Relaxed surfaces of OK2 (Fm-3m)

Miller indices refer to the conventional cell with roughly a = 6.4 Å. A slab's termination, or an adsorbate's site, needn't be the most stable one. Unless it was free, the lattice is the bulk crystal's, which may come from another functional.

A (111) slab (8 K and 4 O atoms), relaxed in r2SCAN:
12
Lattice="4.5011 0 0 -2.2505 3.898 0 0 0 28.4229" pbc="T T F"
K 2.251 1.299 7.723
O 0 0 8.719
K 0 2.599 9.622
K 0 0 11.461
O 0 2.599 12.379
K 2.251 1.299 13.294
K 0 2.599 15.129
O 2.251 1.299 16.044
K 0 0 16.962
K 2.251 1.299 18.801
O 0 0 19.704
K 0 2.599 20.7

A (110) slab (28 K and 14 O atoms), relaxed in r2SCAN:
42
Lattice="4.5011 0 0 0 12.731 0 0 0 31.3138" pbc="T T F"
K 2.251 1.532 7.817
K 2.251 11.128 7.863
O 0 12.696 8.13
K 0 4.593 9.858
K 0 8.107 9.915
O 2.251 3.127 10.056
O 2.251 9.575 10.136
K 0 1.534 10.16
K 0 11.163 10.205
O 0 6.351 12.042
K 2.251 4.778 12.154
K 2.251 7.921 12.226
K 2.251 1.575 12.333
K 2.251 11.128 12.404
O 0 12.723 12.442
K 0 4.79 14.415
O 2.251 3.217 14.482
K 0 7.969 14.495
K 0 1.604 14.568
O 2.251 9.512 14.608
K 0 11.127 14.635
K 2.251 1.579 16.746
K 2.251 4.787 16.679
O 0 6.402 16.706
K 2.251 7.945 16.818
O 0 12.697 16.832
K 2.251 11.124 16.899
O 2.251 3.191 18.872
K 0 4.786 18.91
K 0 1.607 18.98
K 0 7.993 19.088
K 0 11.135 19.16
O 2.251 9.562 19.272
K 2.251 4.75 21.109
K 2.251 1.649 21.154
O 0 6.339 21.178
O 0 0.055 21.258
K 2.251 7.807 21.398
K 2.251 11.321 21.456
O 2.251 3.218 23.184
K 0 1.651 23.497
K 0 4.785 23.45

A (331) slab (20 K and 10 O atoms), relaxed in r2SCAN:
30
Lattice="4.5011 0 0 2.2505 9.8099 0 0 0 29.4333" pbc="T T F"
K 2.251 1.8 7.775
K 4.501 8.579 8.347
O 4.501 0.231 8.353
K 4.501 5.079 9.181
O 2.251 3.663 9.685
K 4.501 2.108 10.105
K 2.251 8.778 10.657
O 4.501 7.218 10.884
K 2.251 5.725 11.382
K 2.251 2.61 12.223
O 4.501 1.027 12.586
K 4.501 9.288 12.842
K 4.501 6.193 13.591
O 2.251 4.687 14.014
K 4.501 3.115 14.38
K 2.251 9.793 15.053
O 4.501 8.221 15.42
K 2.251 6.715 15.843
K 2.251 3.62 16.592
O 4.501 2.071 16.847
K 2.251 0.488 17.21
K 4.501 7.182 18.051
O 2.251 5.69 18.549
K 4.501 4.13 18.776
K 4.501 0.99 19.328
O 4.501 9.245 19.748
K 2.251 7.829 20.252
O 4.501 2.867 21.08
K 2.251 4.329 21.086
K 2.251 1.298 21.658

A (211) slab (40 K and 20 O atoms), relaxed in r2SCAN:
60
Lattice="9.0022 0 0 4.5011 11.0253 0 0 0 28.5535" pbc="T T F"
K 4.501 9.03 7.636
K 9.002 3.022 7.731
O 9.002 0.385 8.147
K 2.226 1.225 9.015
K 6.776 1.225 9.015
K 6.939 6.395 8.983
K 11.066 6.395 8.983
O 2.058 3.805 9.272
O 6.944 3.805 9.272
K 4.501 4.546 9.79
O 4.501 7.48 9.895
K 9.002 9.976 10.416
O 9.002 7.369 10.471
K 4.501 10.277 10.457
K 9.002 4.599 10.598
O 2.328 0.003 11.583
O 6.674 0.003 11.583
K 6.651 8.232 11.574
K 11.353 8.232 11.574
K 2.316 2.859 11.752
K 6.686 2.859 11.752
K 4.501 0.938 12.911
K 4.501 6.304 12.942
K 9.002 1.013 12.963
K 9.002 6.465 13.023
O 4.501 3.679 13.109
O 9.002 3.696 13.132
K 6.773 10.096 14.161
K 11.232 10.096 14.161
O 6.683 7.35 14.277
O 11.321 7.35 14.277
K 2.23 4.604 14.392
K 6.773 4.604 14.392
O 4.501 11.022 15.444
O 9.002 11.004 15.422
K 9.002 8.236 15.53
K 4.501 2.662 15.59
K 9.002 2.737 15.643
K 4.501 8.396 15.611
K 2.185 0.817 16.801
K 6.818 0.817 16.801
O 2.173 3.673 16.97
O 6.829 3.673 16.97
K 6.651 6.468 16.98
K 11.353 6.468 16.98
K 9.002 10.102 17.956
K 4.501 4.423 18.097
K 9.002 4.724 18.137
O 9.002 7.332 18.082
O 4.501 7.22 18.658
K 4.501 10.154 18.763
O 6.944 10.896 19.281
O 11.06 10.896 19.281
K 2.275 2.45 19.538
K 6.727 2.45 19.538
K 6.939 8.306 19.571
K 11.066 8.306 19.571
O 4.501 3.29 20.407
K 4.501 0.653 20.823
K 4.501 5.67 20.917
